Relaxed point defects in RuSi (P213)

Each is one defect in a periodic cell, named by the atoms that it adds and removes. Nearby atoms may have rearranged, and its site needn't be the most stable one. Unless it was free, the lattice is the bulk crystal's, which may come from another functional.

One interstitial Ru atom (Ru37Si36, charge +4), loosely relaxed in r2SCAN:
73
Lattice="0 -4.7045 -9.4091 -9.4091 0 4.7045 -4.7045 9.4091 0" pbc="T T T"
Si -1.168 -2.826 -8.839
Si -3.97 -0.706 -7.835
Ru -3.051 -2.897 -7.638
Ru -2.918 1.657 -7.61
Si -4.172 3.507 -7.526
Ru -5.255 -4.074 -6.416
Ru -5.329 0.643 -6.436
Ru -5.38 5.342 -6.378
Si -1.589 -1.592 -6.269
Si -6.308 -1.539 -6.311
Si -6.359 3.087 -6.222
Si -7.815 0.751 -5.476
Ru -8.764 -1.686 -5.375
Si -3.132 0.722 -5.414
Si -7.772 5.506 -5.416
Ru -4.108 -1.715 -5.31
Ru -8.78 2.963 -5.33
Ru -4.078 2.951 -5.251
Ru -8.849 -4.16 -4.131
Ru -6.417 -0.581 -4.088
Ru -1.73 -0.618 -4.07
Ru -11.116 -0.546 -4.095
Ru -11.086 4.041 -4.06
Ru -6.444 4.066 -4.06
Si -5.481 6.291 -3.961
Si -5.415 -3.105 -3.917
Si -10.109 1.636 -3.897
Si -5.474 1.602 -3.916
Si -3.948 -0.754 -3.099
Si -8.622 -0.737 -3.109
Si -8.666 3.924 -3.098
Si -3.933 3.945 -3.07
Ru -7.672 1.73 -2.955
Ru -7.687 6.434 -2.978
Ru -2.93 1.724 -2.943
Ru -7.519 -2.845 -2.832
Ru -10.003 0.594 -1.727
Ru -5.307 0.655 -1.721
Ru -10.005 5.323 -1.71
Ru -5.334 5.343 -1.747
Si -10.973 3.114 -1.593
Si -6.298 3.129 -1.597
Si -6.324 7.796 -1.618
Si -6.226 -1.498 -1.505
Si -3.145 0.743 -0.759
Si -3.125 5.444 -0.773
Si -7.81 5.467 -0.767
Si -7.8 0.776 -0.75
Si -12.521 5.476 -0.717
Ru -8.788 -1.73 -0.601
Ru -8.789 2.986 -0.627
Ru -4.072 3.008 -0.639
Ru -4.087 7.639 -0.627
Ru -8.763 7.68 -0.623
Ru -11.147 4.09 0.615
Ru -6.427 4.111 0.598
Ru -6.471 8.787 0.646
Ru -6.421 -0.606 0.656
Si -10.157 1.592 0.722
Si -5.427 1.606 0.737
Si -5.505 6.275 0.723
Si -10.171 6.308 0.753
Si -8.67 -0.783 1.563
Ru -7.624 1.793 1.643
Si -8.631 3.98 1.578
Si -8.679 8.633 1.593
Ru -7.677 6.453 1.728
Ru -12.377 6.445 1.753
Ru -10.018 0.622 2.928
Ru -10.02 5.331 2.944
Si -10.997 3.173 3.054
Si -10.944 7.772 3.107
Si -7.525 0.623 3.548
